Relaxed structures from a DFT study of Ruddlesden-Popper Sr2TiO4 with 2 Ba for Sr in 4 formula units; lowest arrangement found, stress-free

They can include metastable forms, forms that only their symmetry keeps from distorting, and reference structures, such as a clean host or a free molecule. Many lattices were held, and may come from another functional. Learned potentials proposed many of the starting structures, and made any amorphous part.

A crystal, started in the Ruddlesden–Popper n = 1 structure (BaSr3Ti2O8), loosely relaxed in PBEsol with the lattice free:
{"group": "P4mm", "cell": {"a": 3.901, "c": 12.692}, "sites": [["Ba", "1a", 0, 0, 0.8533], ["O", "1a", 0, 0, 0.3402], ["O", "1a", 0, 0, 0.6499], ["O", "1b", 0.5, 0.5, 0.1612], ["O", "1b", 0.5, 0.5, 0.8468], ["O", "2c", 0, 0.5, 0.0075], ["O", "2c", 0, 0.5, 0.4962], ["Sr", "1a", 0, 0, 0.1465], ["Sr", "1b", 0.5, 0.5, 0.3535], ["Sr", "1b", 0.5, 0.5, 0.6394], ["Ti", "1a", 0, 0, 0.495], ["Ti", "1b", 0.5, 0.5, 0.0062]]}

A crystal, started in the Ruddlesden–Popper n = 1 structure (BaSr3Ti2O8), loosely relaxed in PBEsol with the lattice free:
{"group": "Amm2", "cell": {"a": 5.517, "b": 5.517, "c": 12.686}, "sites": [["Ba", "2b", 0.5, 0, 0.1501], ["O", "2a", 0, 0, 0.1569], ["O", "2a", 0, 0, 0.8421], ["O", "2b", 0.5, 0, 0.3489], ["O", "2b", 0.5, 0, 0.6587], ["O", "8f", 0.2475, 0.2483, 0.4992], ["Sr", "2a", 0, 0, 0.3574], ["Sr", "2a", 0, 0, 0.6449], ["Sr", "2b", 0.5, 0, 0.8579], ["Ti", "2a", 0, 0, 0.9997], ["Ti", "2b", 0.5, 0, 0.5013]]}

A crystal, started in the Ruddlesden–Popper n = 1 structure (BaSr3Ti2O8), loosely relaxed in PBEsol with the lattice free:
{"group": "P4/mmm", "cell": {"a": 5.518, "c": 12.688}, "sites": [["Ba", "2h", 0.5, 0.5, 0.1487], ["O", "2g", 0, 0, 0.3425], ["O", "2h", 0.5, 0.5, 0.3475], ["O", "4i", 0, 0.5, 0.1573], ["O", "4j", 0.2457, 0.2457, 0], ["O", "4k", 0.2492, 0.2492, 0.5], ["Sr", "2g", 0, 0, 0.1441], ["Sr", "4i", 0, 0.5, 0.3566], ["Ti", "1b", 0, 0, 0.5], ["Ti", "1d", 0.5, 0.5, 0.5], ["Ti", "2f", 0, 0.5, 0]]}

A crystal, started in the Ruddlesden–Popper n = 1 structure (BaSr3Ti2O8), loosely relaxed in PBEsol with the lattice free:
{"group": "P4/nmm", "origin": 2, "cell": {"a": 5.517, "c": 12.689}, "sites": [["Ba", "2c", 0.25, 0.25, 0.1498], ["O", "2c", 0.25, 0.25, 0.3493], ["O", "2c", 0.25, 0.25, 0.6592], ["O", "4d", 0, 0, 0], ["O", "4e", 0, 0, 0.5], ["O", "4f", 0.25, 0.75, 0.1573], ["Sr", "2c", 0.25, 0.25, 0.8565], ["Sr", "4f", 0.25, 0.75, 0.3566], ["Ti", "2a", 0.25, 0.75, 0], ["Ti", "2c", 0.25, 0.25, 0.5017]]}

A crystal, started in the Ruddlesden–Popper n = 1 structure (BaSr3Ti2O8), relaxed in PBEsol with the lattice free:
{"group": "Pmma", "cell": {"a": 5.517, "b": 5.517, "c": 12.686}, "sites": [["Ba", "2e", 0.25, 0, 0.3967], ["O", "2e", 0.25, 0, 0.6018], ["O", "2e", 0.25, 0, 0.9112], ["O", "2f", 0.25, 0.5, 0.0903], ["O", "2f", 0.25, 0.5, 0.4052], ["O", "8l", 0.0015, 0.2524, 0.7555], ["Sr", "2e", 0.25, 0, 0.1039], ["Sr", "2f", 0.25, 0.5, 0.61], ["Sr", "2f", 0.25, 0.5, 0.8968], ["Ti", "2e", 0.25, 0, 0.7561], ["Ti", "2f", 0.25, 0.5, 0.245]]}

A crystal, started in the Ruddlesden–Popper n = 1 structure (BaSr3Ti2O8), relaxed in r2SCAN+rVV10 with the lattice free:
{"group": "Pmma", "cell": {"a": 5.525, "b": 5.525, "c": 12.751}, "sites": [["Ba", "2e", 0.25, 0, 0.3974], ["O", "2e", 0.25, 0, 0.6028], ["O", "2e", 0.25, 0, 0.9109], ["O", "2f", 0.25, 0.5, 0.0906], ["O", "2f", 0.25, 0.5, 0.4049], ["O", "8l", 0.0015, 0.2525, 0.7557], ["Sr", "2e", 0.25, 0, 0.1036], ["Sr", "2f", 0.25, 0.5, 0.61], ["Sr", "2f", 0.25, 0.5, 0.8971], ["Ti", "2e", 0.25, 0, 0.7563], ["Ti", "2f", 0.25, 0.5, 0.2447]]}

A crystal, started in the Ruddlesden–Popper n = 1 structure (BaSr3Ti2O8), relaxed in LDA with the lattice free:
{"group": "Pmma", "cell": {"a": 5.464, "b": 5.464, "c": 12.566}, "sites": [["Ba", "2e", 0.25, 0, 0.397], ["O", "2e", 0.25, 0, 0.6016], ["O", "2e", 0.25, 0, 0.9117], ["O", "2f", 0.25, 0.5, 0.09], ["O", "2f", 0.25, 0.5, 0.4056], ["O", "8l", 0.0016, 0.2525, 0.7555], ["Sr", "2e", 0.25, 0, 0.104], ["Sr", "2f", 0.25, 0.5, 0.6099], ["Sr", "2f", 0.25, 0.5, 0.8968], ["Ti", "2e", 0.25, 0, 0.7562], ["Ti", "2f", 0.25, 0.5, 0.2451]]}
